Relaxed crystal structures

CsMo3S3 (P63/m), relaxed in r2SCAN:
{"group": "P6_3/m", "cell": {"a": 9.414, "c": 4.426}, "sites": [["Cs", "2c", "1/3", "2/3", 0.25], ["Mo", "6h", 0.0243, 0.1725, 0.25], ["S", "6h", 0.3272, 0.2793, 0.25]]}

Cs2S (Pnma), relaxed in r2SCAN:
{"group": "Pnma", "cell": {"a": 8.634, "b": 5.4, "c": 10.476}, "sites": [["Cs", "4c", 0.146, 0.25, 0.4252], ["Cs", "4c", 0.0236, 0.25, 0.828], ["S", "4c", 0.2441, 0.25, 0.1092]]}

CsNaS (P4/nmm), relaxed in r2SCAN:
{"group": "P4/nmm", "origin": 2, "cell": {"a": 4.802, "c": 7.878}, "sites": [["Na", "2a", 0.75, 0.25, 0], ["Cs", "2c", 0.25, 0.25, 0.3502], ["S", "2c", 0.25, 0.25, 0.8088]]}

CsNa5S3 (P-3m1), relaxed in r2SCAN:
{"group": "P-3m1", "cell": {"a": 4.673, "c": 25.568}, "sites": [["Cs", "2d", "1/3", "2/3", 0.4356], ["S", "2d", "1/3", "2/3", 0.0728], ["S", "2c", 0, 0, 0.2184], ["S", "2d", "2/3", "1/3", 0.365], ["Na", "2d", "2/3", "1/3", 0.0369], ["Na", "2c", 0, 0, 0.1087], ["Na", "2d", "1/3", "2/3", 0.1826], ["Na", "2d", "2/3", "1/3", 0.2546], ["Na", "2c", 0, 0, 0.3277]]}

CsAu3S2 (P-3m1), relaxed in r2SCAN:
{"group": "P-3m1", "cell": {"a": 6.317, "c": 5.217}, "sites": [["Cs", "1b", 0, 0, 0.5], ["Au", "3e", 0.5, 0, 0], ["S", "2d", "1/3", "2/3", 0.2772]]}

Cs2Sr9S9 (I4/mmm), relaxed in r2SCAN:
{"group": "I4/mmm", "cell": {"a": 4.279, "c": 72.499}, "sites": [["Cs", "4e", 0, 0, 0.2169], ["S", "2a", 0, 0, 0], ["Sr", "2b", 0, 0, 0.5], ["Sr", "4e", 0, 0, 0.0416], ["S", "4e", 0, 0, 0.4583], ["S", "4e", 0, 0, 0.0834], ["Sr", "4e", 0, 0, 0.4168], ["Sr", "4e", 0, 0, 0.1249], ["S", "4e", 0, 0, 0.375], ["S", "4e", 0, 0, 0.167], ["Sr", "4e", 0, 0, 0.3343]]}

CsLaS2 (R-3m), relaxed in r2SCAN:
{"group": "R-3m", "cell": {"a": 4.337, "c": 24.242}, "sites": [["Cs", "3a", 0, 0, 0], ["La", "3b", 0, 0, 0.5], ["S", "6c", 0, 0, 0.2292]]}

Cs2La9S9 (I4/mmm), relaxed in r2SCAN:
{"group": "I4/mmm", "cell": {"a": 4.164, "c": 71.882}, "sites": [["Cs", "4e", 0, 0, 0.2143], ["S", "2a", 0, 0, 0], ["La", "2b", 0, 0, 0.5], ["La", "4e", 0, 0, 0.0408], ["S", "4e", 0, 0, 0.4589], ["S", "4e", 0, 0, 0.0819], ["La", "4e", 0, 0, 0.4179], ["La", "4e", 0, 0, 0.1231], ["S", "4e", 0, 0, 0.3772], ["S", "4e", 0, 0, 0.1649], ["La", "4e", 0, 0, 0.3374]]}

CsNa5S3 (P4/nmm), relaxed in r2SCAN:
{"group": "P4/nmm", "origin": 2, "cell": {"a": 4.65, "c": 21.127}, "sites": [["Cs", "2c", 0.25, 0.25, 0.4438], ["Na", "2a", 0.75, 0.25, 0], ["Na", "4f", 0.75, 0.25, 0.1532], ["Na", "4f", 0.75, 0.25, 0.3055], ["S", "2c", 0.25, 0.25, 0.9234], ["S", "2c", 0.25, 0.25, 0.2299], ["S", "2c", 0.25, 0.25, 0.6185]]}

CsNa5S3 (Amm2), relaxed in r2SCAN:
{"group": "Amm2", "cell": {"a": 4.443, "b": 13.378, "c": 7.341}, "sites": [["Cs", "2b", 0.5, 0, 0.575], ["Na", "2a", 0, 0, 0.2562], ["Na", "4d", 0, 0.1299, 0.8763], ["Na", "4e", 0.5, 0.2935, 0.7067], ["S", "2b", 0.5, 0, 0.0309], ["S", "4d", 0, 0.3182, -0.0072]]}

Cs2Sr8S9 (R-3m), relaxed in r2SCAN:
{"group": "R-3m", "cell": {"a": 4.323, "c": 106.227}, "sites": [["Cs", "6c", 0, 0, 0.1487], ["Sr", "6c", 0, 0, 0.3496], ["Sr", "6c", 0, 0, 0.0488], ["Sr", "6c", 0, 0, 0.252], ["Sr", "6c", 0, 0, 0.4473], ["S", "3a", 0, 0, 0], ["S", "6c", 0, 0, 0.3008], ["S", "6c", 0, 0, 0.3984], ["S", "6c", 0, 0, 0.0976], ["S", "6c", 0, 0, 0.2032]]}

CsLi5S3 (P4/nmm), relaxed in r2SCAN:
{"group": "P4/nmm", "origin": 2, "cell": {"a": 4.127, "c": 20.109}, "sites": [["Cs", "2c", 0.25, 0.25, 0.4279], ["Li", "2a", 0.75, 0.25, 0], ["Li", "4f", 0.75, 0.25, 0.1401], ["Li", "4f", 0.75, 0.25, 0.2795], ["S", "2c", 0.25, 0.25, 0.93], ["S", "2c", 0.25, 0.25, 0.2101], ["S", "2c", 0.25, 0.25, 0.652]]}

CsLi5S3 (Cmcm), relaxed in r2SCAN:
{"group": "Cmcm", "cell": {"a": 4.031, "b": 13.389, "c": 12.268}, "sites": [["Cs", "4c", 0, 0.3098, 0.25], ["S", "4c", 0, 0.5814, 0.25], ["S", "8f", 0, 0.8737, 0.0306], ["Li", "8f", 0, 0.0394, 0.1414], ["Li", "8f", 0, 0.6912, 0.0576], ["Li", "4b", 0, 0.5, 0]]}

CsLi5S3 (P4/mmm), relaxed in r2SCAN:
{"group": "P4/mmm", "cell": {"a": 4.232, "c": 9.702}, "sites": [["Cs", "1a", 0, 0, 0], ["S", "1b", 0, 0, 0.5], ["S", "2h", 0.5, 0.5, 0.2355], ["Li", "4i", 0, 0.5, 0.3324], ["Li", "1d", 0.5, 0.5, 0.5]]}
